Relaxed point defects in SrHfO3 (Pnma)

Each is one defect in a periodic cell, named by the atoms that it adds and removes. Nearby atoms may have rearranged, and its site needn't be the most stable one. Unless it was free, the lattice is the bulk crystal's, which may come from another functional.

One O vacancy (Hf16O47Sr16), loosely relaxed in r2SCAN+rVV10:
79
Lattice="0 0 11.5047 -5.7801 -8.1421 5.7524 5.7801 -8.1421 5.7524" pbc="T T T"
O 0.092 -2.032 3.24
O 1.614 -4.353 4.14
O -1.277 -4.332 4.479
Hf -2.891 -8.125 5.745
Sr 0.117 -6.109 5.714
Hf -2.892 -4.078 5.745
Hf 2.883 -4.073 5.751
Sr -0.136 -2.036 5.768
O 2.819 -6.109 6.136
O -4.5 -8.381 7.009
O 1.268 -8.434 7.015
O 1.272 -3.78 7.017
O -1.63 -8.391 7.363
O 4.162 -8.431 7.355
O -1.621 -3.824 7.356
O -0.049 -6.109 8.264
Sr -3.023 -10.174 8.602
Sr 2.752 -10.18 8.597
Hf 0.004 -8.143 8.626
Hf 5.775 -8.137 8.628
Hf 0.003 -4.075 8.626
Hf -0.003 -0.003 8.626
Sr -2.746 -6.105 8.661
Sr 3.016 -6.107 8.659
O 0.066 -10.179 9.005
O 0.066 -2.038 9.007
O 1.613 -12.487 9.901
O -4.163 -7.859 9.892
O 1.623 -7.873 9.891
O 1.622 -4.341 9.893
O -1.282 -12.491 10.23
O -1.271 -7.867 10.238
O 4.512 -7.865 10.242
O -1.274 -4.35 10.235
O -2.819 -10.178 11.121
O 2.976 -10.186 11.126
Sr 0.103 -14.253 11.474
Sr -0.144 -10.182 11.534
Hf -2.891 -8.143 11.506
Hf 2.89 -8.146 11.503
Sr 0.134 -6.107 11.469
Hf -2.89 -4.076 11.505
Sr -0.149 -2.033 11.537
O -2.96 -6.11 11.887
O 2.811 -6.107 11.882
O 1.283 -11.974 12.763
O -4.512 -8.424 12.767
O 1.271 -8.429 12.764
O 1.272 -3.785 12.767
O -1.613 -11.925 13.106
O -1.616 -8.435 13.11
O 4.162 -8.428 13.113
O -1.615 -3.783 13.107
O -0.109 -14.252 14.005
O -0.076 -6.11 14
Sr -3.03 -10.183 14.348
Hf -0.002 -12.224 14.379
Sr 2.759 -10.185 14.35
Hf 0 -8.148 14.375
Sr -2.758 -6.108 14.431
Sr 3.022 -6.108 14.411
Hf -0.002 -4.07 14.374
O 0.093 -10.186 14.747
O 1.614 -12.5 15.648
O -4.164 -7.873 15.65
O 1.618 -7.864 15.64
O -1.271 -12.49 15.991
O -1.272 -7.888 15.988
O 4.5 -7.87 15.985
O -2.809 -10.163 16.882
O 2.957 -10.182 16.873
Sr 0.14 -14.247 17.226
Hf -2.889 -12.21 17.256
Sr -0.128 -10.185 17.273
Hf 2.881 -8.145 17.254
O 1.273 -11.936 18.524
O -1.618 -11.928 18.867
O -0.079 -14.251 19.756
Hf -0.003 -12.214 20.13

One O vacancy (Hf16O47Sr16, charge +2), loosely relaxed in r2SCAN+rVV10:
79
Lattice="0 0 11.5047 -5.7801 -8.1421 5.7524 5.7801 -8.1421 5.7524" pbc="T T T"
Hf 0.014 -4.068 2.881
O 0.228 -1.994 3.316
O 1.616 -4.398 4.145
O -1.265 -4.321 4.482
Sr 0.125 -6.097 5.733
Hf -2.877 -4.065 5.745
Hf 2.879 -4.069 5.74
Hf -2.877 -8.135 5.755
Sr -0.142 -2.068 5.817
O -2.952 -6.103 6.093
O 2.858 -6.11 6.129
O 1.273 -8.401 7.022
O 1.293 -3.831 7.04
O -4.446 -8.388 7.144
O -1.577 -8.429 7.315
O 4.117 -8.48 7.381
O -1.634 -3.828 7.382
O -0.071 -6.103 8.275
Sr -2.943 -10.242 8.541
Hf 5.621 -8.203 8.53
Hf -0.002 -12.209 8.641
Sr 2.664 -10.226 8.591
Hf -0.021 -8.139 8.615
Sr -2.726 -5.995 8.608
Hf 0 -4.066 8.626
Sr 2.942 -6.059 8.65
O 0.049 -10.17 9.011
O 0.105 -2.034 8.963
O 1.615 -12.461 9.902
O 1.597 -7.862 9.908
O 1.602 -4.332 9.908
O -1.472 -7.856 10.135
O -1.281 -12.438 10.236
O 4.639 -7.924 10.304
O -1.265 -4.328 10.25
O 2.942 -10.177 11.132
O -2.949 -10.132 11.088
Sr 0.136 -14.212 11.474
Sr -0.06 -10.24 11.539
Hf 2.904 -8.152 11.51
Sr 0.163 -6.096 11.453
Hf 2.883 -4.071 11.505
Sr -0.106 -2.068 11.477
Hf -2.801 -8.175 11.665
O -3.072 -6.148 11.761
O 2.866 -6.111 11.84
O -4.57 -8.351 12.663
O 1.261 -8.389 12.749
O 1.281 -11.982 12.77
O 1.28 -3.815 12.777
O -1.589 -11.953 13.085
O -1.622 -8.451 13.146
O -1.616 -3.787 13.122
O 4.134 -8.399 13.15
O -0.107 -6.101 13.988
O 0.048 -14.312 14.134
Hf 0.012 -12.215 14.388
Sr -2.996 -10.248 14.427
Sr 2.757 -10.188 14.355
Hf 0.041 -8.126 14.402
Hf 5.778 -8.142 14.382
Sr -2.765 -6.068 14.443
Sr 3.038 -6.103 14.391
O 0.089 -10.171 14.727
O 1.626 -12.432 15.642
O -4.152 -7.891 15.641
O 1.634 -7.846 15.634
O -1.309 -12.445 15.949
O -1.267 -7.878 15.979
O 4.543 -7.902 16.031
O -2.849 -10.178 16.922
O 2.948 -10.174 16.886
Hf 2.868 -8.139 17.223
Sr 0.024 -14.149 17.316
Hf 2.885 -12.205 17.256
Sr -0.124 -10.174 17.275
O 1.28 -11.945 18.541
O -1.585 -11.986 18.835
O -0.076 -14.245 19.819

One O vacancy (Hf40O119Sr40, charge +1, atomic moments summing to 0.4 μB), relaxed in r2SCAN+rVV10:
199
Lattice="5.7801 8.1421 -11.5047 5.7801 -8.1421 -11.5047 -11.5603 8.1421 -5.7524" pbc="T T T"
Sr 2.762 6.114 -25.89
Hf -0.005 8.151 -25.882
O 0.093 6.115 -25.531
O 4.496 3.792 -24.275
O -1.274 8.42 -24.279
O 2.957 6.108 -23.38
Sr 5.903 2.036 -23.037
Hf 2.882 4.072 -23.002
Sr -0.136 6.105 -22.987
O 8.604 2.036 -22.64
O -2.97 10.178 -22.637
O 1.263 4.354 -21.734
O 1.264 7.855 -21.738
O 9.949 -0.283 -21.411
O -1.622 4.35 -21.394
O 4.153 4.352 -21.395
O -1.619 7.873 -21.402
O -0.072 2.036 -20.519
O 5.697 2.036 -20.509
O -0.076 10.178 -20.499
Sr -3.028 6.135 -20.217
Sr 2.746 6.105 -20.157
Hf 5.772 0 -20.13
Sr -2.755 2.036 -20.134
Sr 3.015 2.036 -20.098
Sr 8.796 2.036 -20.108
Hf -0.008 4.065 -20.132
Hf 5.772 4.071 -20.13
Hf -0.005 8.141 -20.129
Sr -2.756 10.178 -20.116
O 0.049 6.101 -19.74
O 1.603 0.279 -18.854
O 7.396 0.281 -18.87
O 1.603 3.791 -18.854
O 7.395 3.79 -18.87
O -4.158 8.433 -18.865
O 1.614 8.415 -18.861
O -4.158 11.924 -18.865
O -4.174 3.714 -18.829
O -1.303 0.344 -18.517
O 4.503 0.279 -18.517
O -1.303 3.729 -18.518
O 4.502 3.792 -18.518
O -1.275 8.425 -18.513
O -1.276 11.928 -18.514
O -2.815 6.107 -17.671
O 2.954 -2.036 -17.627
O 8.745 -2.034 -17.627
O 2.954 6.107 -17.627
Hf -2.894 -0.1 -17.297
Hf 8.666 0.004 -17.264
Sr -5.731 2.036 -17.286
Sr 0.179 2.036 -17.285
Sr 5.91 2.036 -17.28
Hf 8.666 4.068 -17.264
Hf -2.895 4.171 -17.296
Hf 2.895 8.144 -17.253
Hf -2.894 8.169 -17.252
Sr -5.666 10.178 -17.292
Sr 0.151 10.178 -17.292
Hf -2.894 12.187 -17.253
Sr 5.647 -2.04 -17.225
Hf 2.892 -0.001 -17.249
Hf 2.893 4.073 -17.25
Sr -0.095 6.128 -17.222
Sr 5.647 6.111 -17.225
O 2.821 2.036 -16.869
O -2.974 10.178 -16.856
O 7.066 -3.794 -15.973
O 1.265 -0.281 -15.99
O 7.053 -0.283 -15.987
O -4.489 -0.203 -16.007
O -4.489 4.272 -16.006
O 1.265 4.352 -15.99
O 7.053 4.354 -15.987
O -4.508 7.841 -16.002
O 1.273 7.87 -15.984
O -4.507 12.517 -16.001
O -1.643 -0.214 -15.667
O -1.643 4.285 -15.668
O -1.627 7.837 -15.654
O -1.626 12.518 -15.655
O 4.17 -3.783 -15.642
O 4.162 -0.29 -15.637
O 4.162 4.362 -15.638
O 4.169 7.855 -15.642
O -5.878 2.035 -14.755
O -0.073 2.036 -14.755
O -5.844 10.178 -14.764
O -0.103 10.178 -14.766
O 5.701 2.036 -14.748
Hf 5.778 -4.075 -14.377
Sr 2.745 -2.038 -14.409
Hf -0.003 0.008 -14.381
Hf 5.78 -0.003 -14.374
Hf -5.786 4.062 -14.377
Hf -0.003 4.064 -14.381
Hf 5.779 4.074 -14.374
Sr -3.018 6.1 -14.385
Sr 2.745 6.11 -14.409
Hf -5.777 8.14 -14.387
Hf -0.013 8.144 -14.382
Hf -5.777 12.216 -14.387
Hf -0.013 12.211 -14.382
Sr -2.749 2.036 -14.291
Sr 3.026 2.036 -14.342
Sr -2.763 10.178 -14.323
O 0.042 -2.03 -14.02
O 5.888 -2.042 -13.982
O -5.686 6.098 -14.027
O 0.042 6.102 -14.02
O 5.887 6.114 -13.982
O 1.602 -4.348 -13.115
O -4.168 0.285 -13.112
O 1.608 0.278 -13.116
O -4.169 3.787 -13.111
O 1.607 3.793 -13.115
O -4.165 8.414 -13.115
O 1.603 8.419 -13.116
O -4.166 11.941 -13.115
O 4.493 -4.34 -12.778
O -1.289 0.285 -12.778
O 4.506 0.271 -12.766
O -7.055 3.793 -12.775
O -1.29 3.786 -12.779
O 4.505 3.8 -12.767
O -7.046 8.411 -12.773
O -1.283 8.422 -12.77
O 4.494 8.412 -12.777
O -7.047 11.945 -12.774
O 2.955 -2.034 -11.882
O -2.824 6.105 -11.876
O 2.954 6.106 -11.882
Hf 2.875 -4.067 -11.506
Sr -0.144 -2.035 -11.477
Sr 5.61 -2.037 -11.462
Hf -2.898 0 -11.494
Hf 2.881 0 -11.502
Sr -5.655 2.036 -11.526
Sr 0.126 2.036 -11.531
Hf -2.898 4.072 -11.493
Hf 2.881 4.071 -11.502
Sr -5.916 6.108 -11.482
Sr -0.144 6.107 -11.477
Sr 5.609 6.109 -11.462
Hf -2.898 8.142 -11.497
Hf 2.875 8.138 -11.506
Sr -5.651 10.178 -11.537
O -2.974 2.036 -11.124
O 2.813 2.036 -11.13
O -8.738 10.178 -11.147
O -2.977 10.178 -11.128
O 1.266 -3.792 -10.237
O 1.264 -0.28 -10.241
O -4.515 4.358 -10.232
O 1.265 4.352 -10.24
O -4.518 7.86 -10.23
O 1.265 7.863 -10.238
O 4.169 -3.788 -9.907
O -1.625 -0.28 -9.89
O 4.159 -0.281 -9.894
O -7.398 4.34 -9.898
O -1.624 4.352 -9.891
O 4.16 4.353 -9.894
O -7.403 7.864 -9.889
O -1.628 7.862 -9.889
O -0.08 2.036 -9.002
Sr 2.749 -2.037 -8.658
Sr -8.809 6.079 -8.713
Sr -3.035 6.108 -8.652
Sr 2.749 6.109 -8.658
Hf -0.003 -0.001 -8.627
Sr -2.758 2.036 -8.591
Sr 3.027 2.036 -8.596
Hf -5.785 4.072 -8.624
Hf -0.003 4.072 -8.626
Hf -5.788 8.148 -8.627
O 0.072 -2.036 -8.248
O -5.732 6.112 -8.235
O 0.072 6.107 -8.248
O 1.618 0.276 -7.362
O -4.167 3.799 -7.356
O 1.617 3.795 -7.361
O -9.953 8.498 -7.325
O -1.271 0.28 -7.011
O -1.271 3.791 -7.012
O -8.592 6.107 -6.167
O 2.965 -2.037 -6.123
Hf 2.893 -0.001 -5.757
Sr 0.14 2.036 -5.782
Hf 2.893 4.072 -5.757
Hf -2.885 4.07 -5.748
Sr -5.875 6.085 -5.717
O -2.964 2.036 -5.372
O 1.285 -0.277 -4.469
O -4.506 4.344 -4.478
O -0.09 2.036 -3.257
Hf -0.002 0.005 -2.873
Sr -2.762 2.036 -2.844
